Relaxed surfaces of LuInZr2N2 (P63/mmc)

Miller indices refer to the conventional cell with roughly a = 3.3 Å, c = 20.1 Å. A slab's termination, or an adsorbate's site, needn't be the most stable one. Unless it was free, the lattice is the bulk crystal's, which may come from another functional.

A (10-10) slab (8 In, 8 Lu, 16 N and 16 Zr atoms), relaxed in r2SCAN:
48
Lattice="3.3167 0 0 0 20.2072 0 0 0 29.6018" pbc="T T F"
In 0 5.052 7.807
Zr 1.658 2.565 8.792
Zr 1.658 7.539 8.792
N 0 1.365 9.505
N 0 8.739 9.505
Lu 1.658 0.048 10.583
In 1.658 5.052 10.578
Lu 1.658 10.055 10.583
Zr 0 2.634 11.519
Zr 0 7.47 11.519
N 0 11.494 11.496
N 0 18.817 11.496
N 1.658 1.361 12.424
N 1.658 8.743 12.424
Zr 1.658 12.618 12.41
Zr 1.658 17.693 12.41
In 0 15.155 13.201
Lu 0 0.045 13.401
In 0 5.052 13.443
Lu 0 10.059 13.401
Zr 1.658 2.601 14.317
Zr 1.658 7.503 14.317
N 1.658 11.516 14.276
N 1.658 18.795 14.276
N 0 1.412 15.326
N 0 8.692 15.326
Zr 0 12.704 15.285
Zr 0 17.607 15.285
Lu 1.658 10.148 16.201
In 1.658 15.155 16.159
Lu 1.658 20.163 16.201
In 1.658 5.052 16.401
Zr 0 2.514 17.191
Zr 0 7.59 17.191
N 0 11.464 17.177
N 0 18.847 17.177
N 1.658 1.39 18.106
N 1.658 8.713 18.106
Zr 1.658 12.738 18.083
Zr 1.658 17.573 18.083
Lu 0 10.152 19.019
In 0 15.155 19.024
Lu 0 20.159 19.019
N 1.658 11.469 20.097
N 1.658 18.842 20.097
Zr 0 12.668 20.81
Zr 0 17.643 20.81
In 1.658 15.155 21.795

A (10-11) slab (8 In, 8 Lu, 16 N and 16 Zr atoms), relaxed in r2SCAN with the first 25 atoms held:
48
Lattice="3.3167 0 0 1.6584 20.4103 0 0 0 29.5856" pbc="T T F"
In 1.658 14.6 11.886
N 3.317 10.85 12.32
Lu 1.658 19.602 12.597
N 1.658 7.944 12.874
In 3.317 4.193 13.308
N 3.317 18.081 13.348
Zr 1.658 11.888 13.434
Zr 1.658 1.616 13.908
Lu 3.317 9.195 14.019
Zr 1.658 16.774 14.129
Zr 1.658 6.501 14.603
N 3.317 0.308 14.689
In 3.317 14.196 14.729
N 1.658 10.446 15.163
Lu 3.317 19.198 15.44
N 3.317 7.539 15.717
In 1.658 3.789 16.151
N 1.658 17.677 16.191
Zr 3.317 11.484 16.278
Zr 3.317 1.211 16.752
Lu 1.658 8.79 16.862
Zr 3.317 16.369 16.973
Zr 3.317 6.097 17.447
N 3.317 20.314 17.533
In 1.658 13.792 17.573
In 3.317 4.967 7.796
Zr 1.658 2.348 8.411
N 3.317 1.055 8.946
Zr 1.658 7.313 9.118
Lu 3.317 20.005 9.825
N 3.317 8.395 9.986
In 1.658 4.579 10.514
N 1.658 18.447 10.539
Zr 3.317 2.036 11.115
Lu 1.658 9.587 11.245
Zr 3.317 17.217 11.31
N 1.658 0.652 11.831
Zr 3.317 6.85 11.802
N 3.317 9.982 18.004
Lu 1.658 18.802 18.216
N 1.658 7.092 18.521
Zr 1.658 11.124 19.118
N 3.317 17.341 19.121
Lu 3.317 8.374 19.62
Zr 1.658 16.056 19.66
In 3.317 13.537 20.463
N 1.658 9.528 20.891
Zr 3.317 10.64 21.647

A (20-21) slab (16 In, 16 Lu, 32 N and 32 Zr atoms), relaxed in r2SCAN with the first 57 atoms held:
96
Lattice="3.3167 0 0 1.6584 40.5164 0 0 0 30.5846" pbc="T T F"
N 3.317 11.203 11.898
In 1.658 24.992 11.918
N 1.658 1.057 12.136
Lu 1.658 30.031 12.276
N 3.317 18.489 12.415
In 1.658 35.07 12.634
N 1.658 8.343 12.654
Zr 3.317 22.463 12.698
Zr 1.658 12.317 12.937
Zr 3.317 27.385 13.048
Lu 1.658 40.109 12.992
Zr 1.658 17.239 13.286
N 3.317 31.359 13.33
In 3.317 4.632 13.35
N 1.658 21.213 13.569
Lu 3.317 9.671 13.708
N 3.317 38.645 13.848
Zr 1.658 2.103 14.13
In 3.317 14.71 14.067
N 1.658 28.499 14.087
Lu 3.317 19.749 14.425
Zr 1.658 32.473 14.369
Zr 1.658 7.025 14.48
Zr 1.658 37.395 14.719
N 1.658 10.999 14.763
In 3.317 24.788 14.783
N 3.317 0.853 15.001
Lu 3.317 29.827 15.141
N 1.658 18.285 15.281
N 3.317 8.139 15.519
In 3.317 34.866 15.499
Zr 1.658 22.259 15.563
Zr 3.317 12.113 15.802
Zr 1.658 27.181 15.913
Lu 3.317 39.905 15.857
In 1.658 4.428 16.215
Zr 3.317 17.035 16.152
N 1.658 31.156 16.195
N 3.317 21.009 16.434
Lu 1.658 9.467 16.574
N 1.658 38.441 16.713
In 1.658 14.506 16.932
Zr 3.317 1.899 16.996
N 3.317 28.295 16.952
Zr 3.317 32.27 17.234
Zr 3.317 6.821 17.345
Lu 1.658 19.545 17.29
N 3.317 10.796 17.628
In 1.658 24.585 17.648
Zr 3.317 37.192 17.584
N 1.658 0.649 17.867
Lu 1.658 29.624 18.006
N 3.317 18.081 18.146
N 1.658 7.935 18.384
Zr 3.317 22.056 18.428
In 1.658 34.663 18.364
Zr 1.658 11.91 18.667
In 3.317 5.026 7.784
Zr 1.658 2.459 8.589
Zr 1.658 7.455 8.946
N 3.317 1.211 9.22
In 3.317 25.171 9.183
N 3.317 8.593 9.74
Zr 1.658 22.593 9.995
Lu 3.317 40.342 10.209
Zr 1.658 27.611 10.339
In 1.658 4.832 10.521
N 3.317 21.349 10.616
Lu 1.658 9.849 10.922
N 1.658 38.83 11.02
N 3.317 28.773 11.119
Zr 3.317 2.351 11.311
Lu 1.658 19.949 11.629
Zr 3.317 7.176 11.656
Zr 3.317 37.651 11.872
Zr 3.317 27.003 18.743
Lu 1.658 39.706 18.653
Zr 1.658 16.786 18.972
N 3.317 30.895 19.06
N 1.658 20.847 19.266
Lu 3.317 9.27 19.37
N 3.317 38.311 19.659
In 3.317 14.286 19.76
N 1.658 28.059 19.769
Lu 3.317 19.326 20.069
Zr 1.658 32.111 20.091
Zr 1.658 37.068 20.287
N 1.658 10.511 20.57
Lu 3.317 29.401 20.782
N 1.658 17.932 21.058
In 3.317 34.612 21.265
Zr 3.317 11.657 21.359
Zr 3.317 16.679 21.685
N 1.658 30.642 21.972
In 1.658 14.106 22.495
Zr 3.317 31.803 22.647

A (10-12) slab (8 In, 8 Lu, 16 N and 16 Zr atoms), relaxed in r2SCAN:
48
Lattice="3.3167 0 0 0 21.0079 0 0 0 28.626" pbc="T T F"
Zr 1.658 6.81 7.929
In 1.658 3.861 8.723
N 0 7.803 8.813
Zr 0 1.309 9.219
N 1.658 20.964 9.588
Lu 1.658 8.787 10.214
Lu 0 19.419 10.256
Zr 0 6.037 10.422
N 1.658 17.778 10.757
Zr 0 16.473 11.346
N 0 9.882 11.452
In 1.658 13.809 11.538
In 0 3.258 11.594
N 1.658 7.02 11.66
Zr 1.658 0.657 11.857
N 0 20.2 12.374
Zr 1.658 10.839 12.544
Lu 0 8.067 12.941
Lu 1.658 18.667 12.97
Zr 1.658 5.344 13.226
N 0 17.043 13.446
Zr 1.658 15.634 14.112
N 1.658 9.27 14.173
In 0 13.001 14.204
In 1.658 2.509 14.422
N 0 6.24 14.453
Zr 0 20.884 14.514
N 1.658 19.475 15.18
Zr 0 10.166 15.4
Lu 1.658 7.442 15.685
Lu 0 17.851 15.656
Zr 0 4.671 16.082
N 1.658 16.318 16.252
Zr 0 14.852 16.769
N 0 8.49 16.966
In 1.658 12.252 17.032
In 0 1.701 17.088
N 1.658 5.627 17.174
Zr 1.658 20.045 17.28
N 0 18.74 17.869
Zr 1.658 9.473 18.204
Lu 0 6.723 18.412
Lu 1.658 17.098 18.37
N 0 15.554 19.038
Zr 1.658 14.201 19.407
N 1.658 7.707 19.813
In 0 11.649 19.903
Zr 0 8.699 20.697
